Relaxed structures: Fm-3m Al(110) on Fm-3m NaI(110)

8 cells of Al(110) on 3 of NaI(110), with [001] along [1-1-2]; the film is strained by −1.8% and −1.8% in the plane and +2.0% along its normal. The learned potential PET-MAD placed the film on the substrate, for up to three pairs of terminations. DFT then relaxed up to 6 Å on each side of the interface, with the rest of the substrate held and the rest of the film rigid, and the same atoms of each slab alone.

The slab of Fm-3m NaI(110) alone (24 I and 24 Na atoms), relaxed in r2SCAN+rVV10:
48
Lattice="4.512 6.3809 0 -9.0239 6.3809 0 0 0 30.24" pbc="T T F"
I -6.766 6.383 7.201
I -2.254 6.383 7.201
I 2.258 6.383 7.201
Na -2.259 3.196 7.46
Na 2.253 3.196 7.46
Na -2.259 9.577 7.46
Na -9.019 6.384 9.392
Na -4.507 6.384 9.392
Na 0.005 6.384 9.392
I -4.513 3.192 9.523
I -0.001 3.192 9.523
I -4.513 9.573 9.523
Na -2.256 3.19 11.743
Na 2.256 3.19 11.743
I -6.768 6.381 11.743
I -2.256 6.381 11.743
I 2.256 6.381 11.743
Na -2.256 9.571 11.743
Na 0 0 13.999
I -4.512 3.19 13.999
I 0 3.19 13.999
Na -4.512 6.381 13.999
Na 0 6.381 13.999
I -4.512 9.571 13.999
Na -2.256 3.19 16.255
Na 2.256 3.19 16.255
I -6.768 6.381 16.255
I -2.256 6.381 16.255
I 2.256 6.381 16.255
Na -2.256 9.571 16.255
I -4.512 3.191 18.512
I 0 3.191 18.512
Na -9.022 6.381 18.459
Na -4.51 6.381 18.459
Na 0.002 6.381 18.459
I -4.512 9.572 18.512
I -6.763 6.385 20.7
I -2.251 6.385 20.7
I 2.261 6.385 20.7
Na -2.256 3.195 20.861
Na 2.256 3.195 20.861
Na -2.256 9.575 20.861
Na -9.017 6.387 22.759
Na -4.505 6.387 22.759
Na 0.007 6.387 22.759
I -4.514 3.194 23.039
I -0.002 3.194 23.039
I -4.514 9.575 23.039
